Relaxed structures: Ag5Zn8 with Au on 2 of 10 Ag sites

The cell and atoms relaxed within their starting symmetry. The learned potential PET-MAD chose the sites of any additives.

The crystal (Ag8Au2Zn16), relaxed in r2SCAN:
{"group": "Fmm2", "cell": {"a": 13.129, "b": 13.15, "c": 9.288}, "sites": [["Ag", "4a", 0, 0, 0.3568], ["Ag", "4a", 0, 0, 0.6482], ["Ag", "8d", 0.1804, 0, 0.8192], ["Ag", "16e", 0.1791, 0.1753, 0.0001], ["Au", "8c", 0, 0.181, 0.1804], ["Zn", "8c", 0, 0.1065, 0.8953], ["Zn", "8c", 0, 0.1872, 0.4678], ["Zn", "8d", 0.1097, 0, 0.1113], ["Zn", "8d", 0.1843, 0, 0.5284], ["Zn", "16e", 0.1405, 0.1715, 0.6847], ["Zn", "16e", 0.173, 0.1433, 0.3128]]}
